Relaxed structures from a DFT study of one Ir atom on free-standing monolayer 1H-MoSe2 with O in place of one Se of the upper face

They can include metastable forms and reference structures, such as a clean host or a free molecule. Learned potentials proposed many of the starting structures, and made any amorphous part.

A slab (IrMo27OSe53, net moment 3 μB), relaxed in r2SCAN+rVV10:
82
Lattice="14.8664 8.5831 0 -14.8664 8.5831 0 0 0 17" pbc="T T F"
Se -0.02 0.014 6.304
Se -1.665 2.848 6.528
Se -4.954 2.863 6.548
Se 1.649 2.861 6.481
Se 4.949 2.871 6.504
Se -9.909 5.724 6.497
Se -6.606 5.72 6.53
Se -3.308 5.708 6.537
Se -0.008 5.735 6.505
Se 3.3 5.722 6.513
Se 6.604 5.733 6.52
Se 9.898 5.727 6.505
Se -11.571 8.603 6.464
Se -8.268 8.587 6.511
Se -4.96 8.585 6.524
Se -1.66 8.585 6.52
Se 1.649 8.593 6.513
Se 4.954 8.59 6.524
Se 8.272 8.598 6.537
Se 11.57 8.606 6.528
Se -6.615 11.446 6.513
Se -0.009 11.449 6.504
Se 6.612 11.449 6.53
Se -3.303 11.451 6.513
Se 3.298 11.454 6.511
Se -1.651 14.312 6.481
Se 1.633 14.307 6.464
Mo -1.562 0.904 8.1
Mo 1.575 0.914 8.07
Mo -11.588 6.693 8.123
Mo -0.002 15.35 8.07
Mo -6.609 3.819 8.199
Mo -3.307 3.802 8.208
Mo 0.005 3.824 8.157
Mo 3.289 3.802 8.162
Mo 6.598 3.818 8.17
Mo -8.274 6.683 8.171
Mo -4.96 6.682 8.186
Mo -1.652 6.678 8.181
Mo 1.649 6.682 8.166
Mo 4.946 6.677 8.177
Mo 8.259 6.678 8.181
Mo -9.939 9.542 8.154
Mo -6.621 9.541 8.173
Mo -3.307 9.548 8.177
Mo -0.005 9.547 8.17
Mo 6.602 9.542 8.186
Mo 3.295 9.55 8.173
Mo 9.923 9.55 8.208
Mo -4.96 12.401 8.166
Mo -1.646 12.421 8.163
Mo 1.635 12.423 8.154
Mo 4.944 12.411 8.171
Mo -3.307 15.254 8.157
O -14.852 8.578 9.129
Se 1.614 2.78 9.788
Se 4.937 2.856 9.82
Se -9.949 5.747 9.811
Se -6.623 5.737 9.841
Se -3.307 5.732 9.846
Se 0.012 5.731 9.827
Se 3.289 5.708 9.825
Se 6.6 5.723 9.833
Se -11.651 8.592 9.776
Se -8.291 8.593 9.823
Se -4.964 8.598 9.835
Se -1.654 8.593 9.833
Se 1.646 8.591 9.827
Se 4.941 8.588 9.835
Se 8.251 8.585 9.846
Se -6.615 11.449 9.827
Se -3.296 11.468 9.825
Se -0.002 11.467 9.82
Se 3.282 11.471 9.823
Se 6.588 11.455 9.841
Se -4.954 14.294 9.827
Se -1.598 14.383 9.788
Se 1.603 14.381 9.776
Se -4.954 2.863 9.871
Se -1.585 2.99 9.956
Se 11.487 8.465 9.956
Ir -1.337 0.775 10.696

A slab (IrMo27OSe53, net moment 3 μB), relaxed in r2SCAN+rVV10:
82
Lattice="14.8664 8.5831 0 -14.8664 8.5831 0 0 0 17" pbc="T T F"
Se 0.122 17.093 6.397
Se -11.492 8.589 6.628
Se 1.684 14.237 6.625
Se 1.62 2.879 6.73
Se 4.956 2.884 6.734
Se -9.868 5.696 6.681
Se -8.229 8.591 6.716
Se -0.019 11.429 6.731
Se 3.313 11.411 6.715
Se -1.684 14.318 6.724
Se -1.686 2.836 6.845
Se -4.949 2.858 6.833
Se -6.587 5.714 6.754
Se -3.303 5.7 6.805
Se -0.021 5.695 6.795
Se 3.293 5.708 6.765
Se 6.616 5.736 6.774
Se 9.922 5.752 6.792
Se -4.942 8.595 6.756
Se -1.66 8.567 6.773
Se 1.638 8.564 6.753
Se 4.953 8.562 6.758
Se 8.28 8.593 6.805
Se 11.566 8.623 6.835
Se 6.625 11.428 6.754
Se -6.6 11.465 6.753
Se -3.3 11.458 6.762
Mo -13.215 9.442 8.23
Mo 13.498 9.366 8.234
Mo 0.08 15.299 8.226
Mo -11.549 6.666 8.288
Mo -6.624 3.823 8.441
Mo 3.284 3.781 8.403
Mo 6.603 3.816 8.412
Mo -8.261 6.681 8.373
Mo -4.966 6.7 8.424
Mo 1.647 6.669 8.424
Mo 4.944 6.661 8.425
Mo -9.904 9.534 8.355
Mo -6.607 9.549 8.4
Mo -0.004 9.538 8.41
Mo 3.294 9.528 8.4
Mo 6.583 9.532 8.426
Mo -3.299 9.553 8.423
Mo -4.952 12.404 8.422
Mo -1.634 12.428 8.399
Mo 1.658 12.39 8.352
Mo 4.95 12.395 8.373
Mo -3.351 3.833 8.52
Mo -0.022 3.794 8.468
Mo -1.657 6.676 8.451
Mo 8.258 6.679 8.45
Mo 11.572 6.705 8.461
Mo 9.877 9.567 8.518
O 0.204 17.04 9.254
Se 1.62 2.701 10.022
Se -9.941 5.738 10.002
Se -11.606 8.554 9.957
Se -8.28 8.585 10.035
Se -9.925 11.413 10.047
Se 0.019 11.47 10.044
Se 3.292 11.459 10.034
Se -1.53 14.408 10.016
Se 1.654 14.353 9.955
Se 0.02 5.733 10.1
Se 3.289 5.68 10.074
Se 6.593 5.708 10.088
Se -6.641 5.753 10.069
Se -3.348 5.793 10.119
Se -4.967 8.615 10.075
Se -1.648 8.604 10.087
Se 1.648 8.589 10.07
Se 4.924 8.575 10.076
Se 8.183 8.585 10.118
Se -6.614 11.444 10.07
Se -3.276 11.476 10.072
Se 6.564 11.456 10.07
Se -4.951 14.284 10.097
Se -5.011 2.892 10.151
Se -1.703 3.175 10.392
Se 11.286 8.473 10.383
Ir -1.504 0.886 10.603

A slab (IrMo27OSe53, net moment 3 μB), relaxed in r2SCAN+rVV10:
82
Lattice="14.8664 8.5831 0 -14.8664 8.5831 0 0 0 17" pbc="T T F"
Se 0.004 0.003 6.151
Se 1.664 2.855 6.326
Se -11.563 8.597 6.326
Se -1.663 2.831 6.356
Se 4.967 2.868 6.366
Se -6.603 5.717 6.383
Se -3.306 5.701 6.389
Se -0.006 5.73 6.355
Se 3.303 5.721 6.371
Se 6.613 5.728 6.403
Se -8.261 8.583 6.371
Se -4.949 8.583 6.4
Se -1.663 8.588 6.396
Se 1.649 8.59 6.383
Se 4.959 8.59 6.4
Se 8.274 8.58 6.424
Se -6.6 11.447 6.403
Se 6.605 11.433 6.397
Se 9.908 11.422 6.4
Se -3.299 11.459 6.424
Se -0.021 11.455 6.4
Se 3.284 11.453 6.389
Se 1.62 14.312 6.357
Se 4.958 14.297 6.356
Se 9.932 5.735 6.468
Se 11.576 8.55 6.454
Se -1.675 14.335 6.453
Mo 1.571 0.907 7.931
Mo -1.496 0.899 7.975
Mo -6.611 3.818 8.048
Mo -3.294 3.785 8.044
Mo 0.008 3.802 7.989
Mo 3.296 3.795 8.014
Mo -11.571 6.69 7.99
Mo -8.271 6.675 8.027
Mo -4.954 6.665 8.047
Mo -1.65 6.662 8.037
Mo 1.645 6.667 8.027
Mo 4.938 6.671 8.046
Mo -9.933 9.541 8.014
Mo -6.621 9.525 8.046
Mo 0 9.533 8.048
Mo 3.295 9.544 8.048
Mo 1.63 12.422 8.044
Mo 4.944 12.407 8.037
Mo 0.029 15.422 7.975
Mo 6.598 3.81 8.052
Mo 8.237 6.682 8.089
Mo 11.56 6.676 8.122
Mo -3.304 9.539 8.069
Mo 6.609 9.536 8.07
Mo 9.914 9.54 8.084
Mo -4.961 12.376 8.088
Mo -1.649 12.4 8.084
O 0.051 0.03 8.998
Se 1.622 2.785 9.638
Se -11.644 8.596 9.639
Se -1.581 2.808 9.662
Se 4.929 2.846 9.687
Se -4.958 2.881 9.715
Se -9.938 5.743 9.676
Se -6.621 5.729 9.698
Se -3.293 5.698 9.698
Se 0.004 5.689 9.676
Se 3.279 5.693 9.686
Se 6.562 5.714 9.719
Se -8.296 8.577 9.686
Se -4.965 8.571 9.709
Se -1.647 8.564 9.706
Se 1.65 8.568 9.698
Se 4.94 8.582 9.709
Se 8.264 8.59 9.743
Se -6.637 11.41 9.718
Se -3.296 11.445 9.743
Se 0.015 11.433 9.715
Se 3.288 11.467 9.699
Se 6.593 11.459 9.706
Se 1.64 14.394 9.662
Se 9.749 5.629 9.843
Se 11.693 8.772 9.812
Se -1.428 14.326 9.809
Ir 11.568 6.684 10.849

A slab (IrMo27OSe53, net moment 1 μB), relaxed in r2SCAN+rVV10:
82
Lattice="14.8664 8.5831 0 -14.8664 8.5831 0 0 0 17" pbc="T T F"
Se -0.001 16.986 6.462
Se -11.554 8.592 6.736
Se 11.552 8.592 6.736
Se -1.711 14.207 6.666
Se 1.709 14.207 6.666
Se -9.872 5.706 6.774
Se -6.591 5.715 6.85
Se 6.589 5.715 6.85
Se 9.87 5.706 6.774
Se -8.304 8.598 6.85
Se -4.989 8.567 6.839
Se -1.67 8.575 6.842
Se 1.668 8.575 6.842
Se 4.987 8.567 6.839
Se 8.302 8.598 6.85
Se -6.658 11.436 6.83
Se -3.355 11.407 6.778
Se -0.001 11.394 6.752
Se 3.353 11.407 6.778
Se 6.656 11.436 6.83
Se -4.887 2.88 6.885
Se 4.885 2.88 6.885
Se -3.28 5.7 6.917
Se -0.001 5.749 6.944
Se 3.278 5.7 6.917
Se -1.547 2.88 7.048
Se 1.545 2.879 7.048
Mo -0.001 15.163 8.234
Mo -13.417 9.265 8.297
Mo 13.415 9.265 8.298
Mo -1.664 12.368 8.391
Mo 1.662 12.368 8.391
Mo -3.295 15.243 8.377
Mo 3.292 15.243 8.377
Mo -6.586 3.809 8.514
Mo 6.584 3.809 8.514
Mo -8.278 6.668 8.479
Mo -4.971 6.688 8.522
Mo 4.968 6.688 8.522
Mo 8.275 6.668 8.479
Mo -9.984 9.54 8.506
Mo -6.638 9.539 8.496
Mo -3.333 9.549 8.478
Mo 3.331 9.549 8.478
Mo 6.636 9.539 8.496
Mo 9.982 9.54 8.506
Mo -0.001 9.556 8.47
Mo -4.972 12.398 8.452
Mo 4.97 12.398 8.452
Mo -3.29 3.815 8.604
Mo 3.288 3.815 8.604
Mo -1.648 6.741 8.566
Mo 1.645 6.741 8.566
Mo -0.001 4.046 8.782
O -0.001 16.828 9.357
Se -1.608 14.307 9.996
Se 1.605 14.307 9.996
Se -11.735 8.546 10.067
Se 11.733 8.546 10.067
Se -8.311 8.575 10.142
Se 8.309 8.575 10.142
Se -6.604 11.452 10.144
Se -3.302 11.476 10.101
Se -0.001 11.484 10.077
Se 3.3 11.476 10.101
Se 6.601 11.452 10.145
Se -4.905 14.313 10.095
Se 4.903 14.313 10.095
Se -6.636 5.727 10.162
Se 6.634 5.727 10.162
Se -3.332 5.79 10.209
Se 3.33 5.79 10.209
Se -4.982 8.611 10.157
Se 4.98 8.611 10.157
Se -1.672 8.682 10.165
Se 1.67 8.682 10.165
Se -9.912 11.414 10.2
Se 9.909 11.414 10.2
Ir -0.001 1.646 10.321
Se -0.001 5.99 10.323
Se -1.694 3.232 10.538
Se 1.692 3.232 10.538

A slab (IrMo27OSe53, net moment 3 μB), relaxed in r2SCAN+rVV10:
82
Lattice="14.8664 8.5831 0 -14.8664 8.5831 0 0 0 17" pbc="T T F"
Ir -0.001 15.206 6.193
Se -0.001 0.227 6.985
Se -1.827 14.223 7.277
Se 1.824 14.223 7.278
Se -1.683 2.873 7.415
Se 1.681 2.872 7.416
Se -9.863 5.719 7.444
Se 9.861 5.719 7.444
Se -11.542 8.609 7.382
Se 11.54 8.61 7.382
Se -0.001 11.422 7.425
Se -4.971 2.875 7.466
Se 4.969 2.875 7.466
Se -6.598 5.724 7.49
Se -3.31 5.723 7.48
Se -0.001 5.729 7.455
Se 3.308 5.723 7.48
Se 6.596 5.724 7.49
Se -8.251 8.587 7.478
Se -4.961 8.575 7.494
Se -1.66 8.573 7.478
Se 1.658 8.573 7.478
Se 4.959 8.575 7.495
Se 8.249 8.587 7.478
Se -6.613 11.439 7.484
Se -3.323 11.415 7.459
Se 3.321 11.415 7.459
Se 6.611 11.439 7.484
Mo 0 15.371 8.897
Mo -11.554 6.71 9.044
Mo 11.552 6.711 9.043
Mo -13.295 9.463 8.97
Mo 13.292 9.463 8.97
Mo -6.608 3.815 9.143
Mo -3.303 3.796 9.118
Mo -0.001 3.786 9.071
Mo 3.301 3.796 9.118
Mo 6.606 3.815 9.143
Mo -8.259 6.679 9.135
Mo -1.649 6.661 9.133
Mo 1.647 6.661 9.133
Mo 8.257 6.679 9.135
Mo -9.934 9.544 9.104
Mo -6.612 9.538 9.148
Mo -3.305 9.535 9.141
Mo -0.001 9.538 9.117
Mo 3.303 9.535 9.141
Mo 6.61 9.538 9.148
Mo 9.932 9.545 9.104
Mo -4.95 12.406 9.12
Mo -1.64 12.399 9.071
Mo 1.638 12.399 9.071
Mo 4.948 12.406 9.12
Mo -4.951 6.669 9.153
Mo 4.949 6.669 9.153
O -0.001 17.121 9.914
Se -1.564 14.414 10.629
Se 1.563 14.414 10.63
Se -1.606 2.749 10.71
Se 1.604 2.749 10.71
Se -11.674 8.591 10.704
Se 11.672 8.591 10.704
Se -0.001 11.478 10.746
Se -9.957 5.747 10.76
Se -6.615 5.722 10.805
Se -3.287 5.691 10.795
Se -0.001 5.669 10.77
Se 3.286 5.691 10.795
Se 6.613 5.722 10.805
Se 9.955 5.747 10.76
Se -8.295 8.591 10.788
Se -4.954 8.585 10.807
Se -1.642 8.579 10.788
Se 1.64 8.579 10.788
Se 4.953 8.585 10.807
Se 8.293 8.591 10.788
Se -9.929 11.43 10.785
Se 9.927 11.43 10.785
Se -6.595 11.455 10.796
Se -3.275 11.477 10.77
Se 3.273 11.476 10.771
Se 6.593 11.455 10.796

A slab (IrMo27OSe53, net moment 1 μB), relaxed in r2SCAN+rVV10:
82
Lattice="14.8664 8.5831 0 -14.8664 8.5831 0 0 0 17" pbc="T T F"
Ir -0.002 1.987 5.996
Se -0.001 0 7.34
Se -1.615 2.843 7.61
Se 1.613 2.843 7.61
Se -11.578 8.596 7.621
Se 11.575 8.596 7.621
Se -1.63 14.291 7.644
Se 1.627 14.291 7.644
Se -4.968 2.867 7.661
Se 4.966 2.867 7.661
Se -6.613 5.727 7.682
Se -3.309 5.727 7.681
Se -0.001 5.733 7.668
Se 3.307 5.728 7.681
Se 6.611 5.728 7.682
Se -8.269 8.587 7.675
Se -4.959 8.586 7.691
Se -1.655 8.581 7.693
Se 1.652 8.581 7.694
Se 4.956 8.586 7.691
Se 8.266 8.588 7.675
Se -6.601 11.444 7.682
Se -3.297 11.442 7.685
Se -0.001 11.431 7.683
Se 3.295 11.442 7.684
Se 6.599 11.444 7.682
Se -4.953 14.302 7.661
Se 4.95 14.302 7.661
Mo -13.324 9.461 9.22
Mo 13.322 9.461 9.221
Mo -3.314 3.801 9.318
Mo -0.001 3.812 9.314
Mo 3.313 3.802 9.317
Mo -8.277 6.679 9.331
Mo -4.959 6.675 9.343
Mo -1.649 6.664 9.341
Mo 1.647 6.663 9.341
Mo 4.957 6.675 9.343
Mo 8.275 6.679 9.331
Mo -9.945 9.544 9.312
Mo -6.618 9.539 9.341
Mo -3.306 9.539 9.349
Mo 3.304 9.54 9.349
Mo 6.616 9.539 9.341
Mo 9.942 9.544 9.312
Mo -8.257 12.397 9.333
Mo -4.947 12.405 9.335
Mo -1.64 12.406 9.334
Mo 1.638 12.406 9.334
Mo 4.944 12.405 9.335
Mo 8.255 12.398 9.333
Mo -3.279 15.271 9.289
Mo -0.002 15.34 9.26
Mo 3.276 15.271 9.289
Mo -0.001 9.534 9.351
O 0 17.142 10.219
Se -1.623 2.768 10.928
Se 1.621 2.769 10.927
Se -11.665 8.592 10.934
Se 11.662 8.592 10.935
Se -4.945 2.856 10.983
Se 4.942 2.856 10.983
Se -9.95 5.744 10.976
Se -6.622 5.723 10.992
Se -3.303 5.693 10.992
Se -0.001 5.695 10.997
Se 3.301 5.694 10.993
Se 6.62 5.723 10.992
Se 9.948 5.744 10.976
Se -8.299 8.59 10.984
Se -4.966 8.583 11.002
Se -1.655 8.573 11.004
Se 1.653 8.573 11.004
Se 4.963 8.583 11.002
Se 8.296 8.59 10.984
Se -6.604 11.451 10.994
Se -3.293 11.461 10.999
Se -0.001 11.455 11
Se 3.291 11.462 10.999
Se 6.602 11.451 10.994
Se -1.607 14.371 10.957
Se 1.604 14.371 10.957

A slab (IrMo27OSe53, net moment 3 μB), relaxed in r2SCAN+rVV10:
82
Lattice="14.8664 8.5831 0 -14.8664 8.5831 0 0 0 17" pbc="T T F"
Se 0.092 17.046 6.395
Se 1.71 14.205 6.607
Se -1.677 14.253 6.638
Se 9.894 5.733 6.749
Se -11.54 8.593 6.667
Se -8.273 8.598 6.745
Se 11.534 8.598 6.676
Se -3.332 11.442 6.731
Se 0.005 11.399 6.705
Se 3.344 11.387 6.729
Se 4.995 14.271 6.699
Se -4.916 2.89 6.836
Se 1.541 2.876 6.848
Se 4.908 2.888 6.788
Se -6.604 5.709 6.764
Se -3.303 5.732 6.818
Se 3.289 5.686 6.83
Se 6.602 5.734 6.807
Se 4.985 8.549 6.805
Se -4.976 8.608 6.75
Se -1.66 8.578 6.771
Se 1.667 8.552 6.781
Se 8.311 8.609 6.829
Se 6.64 11.412 6.777
Se -6.64 11.472 6.767
Se -1.663 2.862 6.941
Se -0.014 5.709 6.858
Mo 13.418 9.269 8.183
Mo 0.057 15.218 8.189
Mo -13.291 9.376 8.271
Mo -1.64 12.394 8.347
Mo 1.668 12.371 8.342
Mo 3.304 15.232 8.303
Mo 6.584 3.818 8.448
Mo -8.275 6.677 8.391
Mo -4.989 6.723 8.421
Mo 11.598 6.695 8.35
Mo -9.947 9.532 8.398
Mo 0.003 9.542 8.411
Mo 3.32 9.524 8.432
Mo -6.631 9.559 8.411
Mo -3.317 9.562 8.409
Mo -4.956 12.416 8.409
Mo 4.963 12.386 8.394
Mo 3.247 3.765 8.465
Mo -1.661 6.724 8.478
Mo 1.648 6.685 8.475
Mo 4.953 6.657 8.476
Mo 8.284 6.679 8.452
Mo 6.627 9.532 8.463
Mo 9.998 9.563 8.482
Mo 8.254 12.397 8.452
Mo -3.351 3.888 8.552
Mo -0.068 3.89 8.595
O 0.098 16.929 9.263
Se -1.56 14.348 9.946
Se 1.631 14.32 9.943
Se -11.65 8.524 9.989
Se -3.281 11.484 10.047
Se 0.01 11.473 10.026
Se 3.296 11.46 10.049
Se 4.918 14.313 10.02
Se 3.283 5.676 10.127
Se 6.626 5.717 10.117
Se -6.643 5.75 10.077
Se -3.384 5.872 10.125
Se -8.296 8.584 10.055
Se -4.984 8.636 10.072
Se 1.655 8.618 10.098
Se 4.961 8.58 10.115
Se 8.316 8.586 10.113
Se 11.786 8.611 10.079
Se -1.662 8.654 10.094
Se -9.95 11.406 10.096
Se -6.607 11.458 10.079
Se 6.588 11.455 10.098
Se -4.883 14.331 10.062
Se 1.47 2.625 10.177
Se 0.005 5.839 10.178
Se 9.887 11.452 10.155
Ir -0.751 1.445 10.393
Se -1.808 3.446 10.605

A slab (IrMo27OSe53, net moment 3 μB), relaxed in r2SCAN+rVV10:
82
Lattice="14.8664 8.5831 0 -14.8664 8.5831 0 0 0 17" pbc="T T F"
Se 11.354 8.48 6.556
Se 8.17 8.556 6.74
Se -0.014 0.021 6.815
Se -4.965 2.89 6.768
Se 4.915 2.858 6.843
Se -6.597 5.736 6.768
Se 6.559 5.697 6.795
Se -3.296 5.754 6.832
Se 4.905 8.548 6.788
Se -11.514 8.572 6.772
Se -8.245 8.59 6.791
Se -4.94 8.608 6.792
Se -1.647 8.586 6.828
Se 1.628 8.563 6.831
Se -6.623 11.446 6.79
Se 3.29 11.426 6.775
Se 6.589 11.429 6.753
Se -3.289 11.464 6.8
Se -0.01 11.451 6.809
Se -4.987 14.269 6.77
Se -1.593 14.337 6.804
Se 1.663 14.303 6.79
Se 4.977 14.29 6.765
Se -1.659 2.973 6.861
Se -0.001 5.697 6.903
Se 3.26 5.676 6.862
Se 1.591 2.8 7.014
Mo 12.902 9.504 8.232
Mo -11.511 6.662 8.441
Mo -8.244 6.667 8.431
Mo 8.225 6.664 8.421
Mo 11.533 6.696 8.394
Mo -6.596 9.547 8.448
Mo 6.565 9.524 8.421
Mo 9.832 9.514 8.371
Mo -4.964 12.392 8.446
Mo 1.667 12.391 8.449
Mo 4.955 12.38 8.421
Mo 8.234 12.397 8.413
Mo 3.305 3.796 8.548
Mo -3.353 3.854 8.49
Mo -4.97 6.706 8.451
Mo -1.65 6.71 8.519
Mo 1.644 6.686 8.528
Mo 4.931 6.661 8.475
Mo -9.887 9.508 8.474
Mo 3.291 9.536 8.456
Mo -3.3 9.564 8.466
Mo -0.008 9.556 8.482
Mo -8.265 12.386 8.467
Mo -1.648 12.439 8.463
Mo 0.092 15.289 8.469
Mo -13.048 9.338 8.575
Mo -0.039 3.918 8.689
Ir -0.454 1.321 9.83
O 0.573 16.831 9.774
Se 11.458 8.576 10.038
Se -6.616 5.708 10.092
Se 6.608 5.719 10.113
Se 9.902 5.731 10.072
Se -3.362 5.785 10.137
Se -8.216 8.561 10.107
Se -4.958 8.608 10.115
Se 1.654 8.627 10.146
Se 4.944 8.585 10.11
Se 8.218 8.574 10.068
Se -6.601 11.445 10.115
Se 3.317 11.444 10.103
Se 6.596 11.431 10.077
Se 9.844 11.412 10.068
Se -3.301 11.484 10.117
Se 0 11.482 10.12
Se 1.707 14.276 10.111
Se 4.99 14.268 10.089
Se -1.628 14.404 10.083
Se 3.312 5.727 10.178
Se -11.41 8.479 10.207
Se -1.666 8.636 10.151
Se -9.874 11.416 10.151
Se 1.713 2.804 10.273
Se 0.006 5.857 10.252
Se -1.775 3.231 10.444

A slab (IrMo27OSe53, net moment 3 μB), relaxed in r2SCAN+rVV10:
82
Lattice="14.8664 8.5831 0 -14.8664 8.5831 0 0 0 17" pbc="T T F"
Se 0.429 16.714 6.482
Se -1.842 3.525 6.602
Se 1.712 2.881 6.86
Se -11.373 8.5 6.934
Ir -0.568 1.625 7.046
Se 0.011 5.973 6.957
Se -6.616 5.732 7.149
Se 6.608 5.722 7.144
Se 3.315 5.755 7.075
Se -3.395 5.899 7.097
Se 11.527 8.545 7.138
Se -8.212 8.575 7.135
Se 1.662 8.646 7.139
Se 8.234 8.565 7.149
Se -1.681 8.673 7.141
Se -9.871 11.441 7.069
Se 6.594 11.422 7.149
Se 9.84 11.434 7.087
Se 1.725 14.147 7.051
Se -1.689 14.243 7.092
Se 5.011 14.249 7.107
Se -4.975 8.634 7.175
Se 4.952 8.583 7.151
Se -6.606 11.446 7.162
Se -0.012 11.435 7.151
Se 3.322 11.412 7.152
Se -3.324 11.454 7.174
Se -4.98 14.284 7.153
Mo -0.051 4.006 8.449
Mo -13.156 9.342 8.412
Mo -3.372 3.893 8.644
Mo 0.054 15.244 8.586
Mo 3.284 3.789 8.659
Mo -1.653 6.734 8.737
Mo 1.641 6.697 8.735
Mo -9.923 9.522 8.727
Mo 3.325 15.238 8.691
Mo 6.586 3.807 8.79
Mo -8.268 6.671 8.797
Mo -4.991 6.722 8.821
Mo 4.938 6.664 8.785
Mo 8.251 6.666 8.817
Mo 13.254 9.249 8.794
Mo 3.311 9.534 8.821
Mo 6.596 9.524 8.814
Mo 9.902 9.54 8.772
Mo -6.623 9.554 8.832
Mo -3.32 9.565 8.84
Mo -0.006 9.552 8.813
Mo -4.973 12.399 8.833
Mo -1.65 12.403 8.81
Mo 1.661 12.364 8.799
Mo 4.956 12.383 8.808
Mo 8.243 12.393 8.791
Mo -3.319 15.238 8.795
O 0.074 17.053 9.489
Se 1.499 2.726 10.083
Se -1.627 2.808 10.138
Se -0.016 5.669 10.335
Se -11.677 8.584 10.305
Se 4.865 2.845 10.382
Se -4.913 2.889 10.396
Se 3.251 5.645 10.378
Se -3.291 5.71 10.395
Se -8.318 8.59 10.446
Se 4.918 14.32 10.43
Se -1.56 14.386 10.393
Se 1.621 14.367 10.357
Se -6.629 5.717 10.465
Se 6.577 5.709 10.456
Se 9.91 5.722 10.479
Se 11.517 8.545 10.518
Se -4.975 8.603 10.502
Se -1.653 8.577 10.464
Se 1.646 8.554 10.452
Se 4.948 8.551 10.472
Se 8.268 8.591 10.457
Se 3.304 11.445 10.481
Se 6.61 11.438 10.469
Se -6.649 11.458 10.485
Se -3.3 11.476 10.494
Se 0.001 11.453 10.475

A slab (IrMo27OSe53, net moment 3 μB), relaxed in r2SCAN+rVV10:
82
Lattice="14.8664 8.5831 0 -14.8664 8.5831 0 0 0 17" pbc="T T F"
Se -1.665 3.376 6.362
Se 1.67 2.822 6.787
Se -9.878 5.715 6.834
Se -6.598 5.746 6.829
Se 3.304 5.738 6.839
Se -3.345 5.881 6.794
Se 0.038 5.907 6.766
Se -11.566 8.577 6.836
Se 9.894 11.383 6.844
Se 1.702 14.254 6.8
Se 0.011 17.1 6.766
Se 4.949 2.869 6.854
Se 6.603 5.724 6.902
Se -8.261 8.603 6.852
Se 4.962 8.582 6.87
Se 8.271 8.555 6.935
Se -4.96 8.667 6.874
Se -1.662 8.703 6.862
Se 1.655 8.659 6.858
Se 3.323 11.448 6.867
Se 6.625 11.436 6.857
Se -6.614 11.474 6.908
Se -0.027 11.513 6.925
Se 9.899 5.731 6.96
Se -3.293 11.527 6.957
Se 11.575 8.545 7.101
Se -1.674 14.38 7.077
Ir -1.52 1.514 7.911
Mo -3.261 3.886 8.341
Mo -0.039 3.925 8.309
Mo -6.582 3.842 8.491
Mo 3.264 3.813 8.479
Mo 6.568 3.813 8.549
Mo -8.246 6.684 8.497
Mo -4.974 6.733 8.497
Mo 1.664 6.73 8.489
Mo 4.93 6.672 8.531
Mo -1.646 6.761 8.458
Mo -13.268 9.449 8.464
Mo -9.931 9.537 8.504
Mo 3.317 9.55 8.525
Mo 6.595 9.539 8.538
Mo -6.632 9.552 8.538
Mo 0.007 9.582 8.545
Mo 1.694 12.409 8.544
Mo 4.984 12.406 8.511
Mo 3.331 15.23 8.493
Mo 8.218 6.646 8.61
Mo 9.862 9.53 8.629
Mo -3.31 9.586 8.563
Mo -4.993 12.402 8.612
Mo -1.637 12.434 8.638
Mo 0.255 15.215 8.581
Mo 11.387 6.623 8.778
Mo 13.366 8.429 9.499
O 0.408 16.871 9.782
Se -1.633 2.868 9.949
Se 1.534 2.826 10.05
Se -4.888 2.932 10.127
Se -3.286 5.738 10.081
Se -0.008 5.736 10.081
Se -11.593 8.58 10.136
Se 4.881 2.852 10.168
Se -9.876 5.732 10.161
Se -6.594 5.741 10.158
Se 3.257 5.705 10.16
Se 6.527 5.702 10.226
Se -8.29 8.578 10.171
Se -4.972 8.6 10.194
Se -1.646 8.601 10.186
Se 1.661 8.6 10.182
Se 4.938 8.581 10.19
Se 8.166 8.586 10.24
Se -6.674 11.418 10.225
Se 3.352 11.442 10.185
Se 0.046 11.458 10.235
Se 6.642 11.473 10.168
Se -3.31 11.457 10.265
Se 1.798 14.259 10.26
Se -1.554 14.393 10.298
Se -5.112 14.208 10.361
Se 11.188 8.439 10.638

A slab (IrMo27OSe53, net moment 3 μB), relaxed in r2SCAN+rVV10:
82
Lattice="14.8664 8.5831 0 -14.8664 8.5831 0 0 0 17" pbc="T T F"
Se -0.001 0.154 6.414
Se -1.679 2.9 6.687
Se 1.677 2.9 6.687
Se -6.594 5.717 6.763
Se 6.592 5.717 6.763
Se -3.29 5.75 6.76
Se -0.001 5.779 6.754
Se 3.288 5.75 6.76
Se -11.559 8.534 6.784
Se 11.557 8.534 6.784
Se -8.27 8.583 6.778
Se -4.948 8.596 6.809
Se 4.946 8.596 6.808
Se 8.268 8.583 6.778
Se -9.917 11.438 6.751
Se -6.61 11.435 6.798
Se 6.607 11.436 6.798
Se 9.915 11.438 6.751
Se -4.959 14.284 6.847
Se 4.956 14.284 6.848
Se -1.63 8.648 6.859
Se 1.628 8.648 6.859
Se -3.292 11.458 6.898
Se 3.29 11.459 6.898
Se -1.673 14.288 7.004
Se 1.67 14.288 7.004
Se -0.001 11.561 7.11
Mo -1.568 0.975 8.294
Mo 1.566 0.975 8.294
Mo -6.582 3.807 8.427
Mo -3.295 3.818 8.395
Mo -0.001 3.824 8.352
Mo 3.293 3.818 8.395
Mo 6.579 3.807 8.427
Mo -8.217 6.675 8.439
Mo -4.947 6.66 8.431
Mo -1.653 6.681 8.447
Mo 1.651 6.681 8.447
Mo 4.945 6.66 8.431
Mo 8.215 6.676 8.439
Mo -9.942 9.549 8.426
Mo 9.939 9.549 8.426
Mo -0.002 15.634 8.353
Mo -6.635 9.528 8.451
Mo -3.331 9.521 8.515
Mo 3.329 9.521 8.515
Mo 6.633 9.528 8.451
Mo -5.008 12.359 8.513
Mo 5.006 12.359 8.513
Mo -11.491 6.684 8.555
Mo 11.488 6.684 8.555
Mo -0.001 9.529 8.579
Mo -1.843 12.353 8.749
Mo 1.84 12.353 8.75
O -0.001 0.193 9.325
Se -1.609 2.826 10.013
Se 1.607 2.826 10.013
Ir -0.001 14.087 9.953
Se -4.918 2.867 10.077
Se 4.915 2.867 10.077
Se -9.756 5.715 10.141
Se -6.571 5.706 10.092
Se -3.294 5.693 10.084
Se -0.001 5.681 10.07
Se 3.292 5.693 10.084
Se 6.569 5.706 10.092
Se 9.754 5.715 10.141
Se -5.008 8.532 10.118
Se 5.005 8.532 10.118
Se -8.297 8.588 10.096
Se 8.295 8.588 10.096
Se -11.665 8.664 10.071
Se 11.663 8.665 10.071
Se -6.694 11.417 10.125
Se 6.692 11.417 10.125
Se -1.679 8.53 10.171
Se 1.677 8.53 10.171
Se -3.493 11.315 10.275
Se 3.491 11.315 10.275
Se -0.001 11.379 10.322
Se -2.249 14.163 10.586
Se 2.247 14.163 10.586
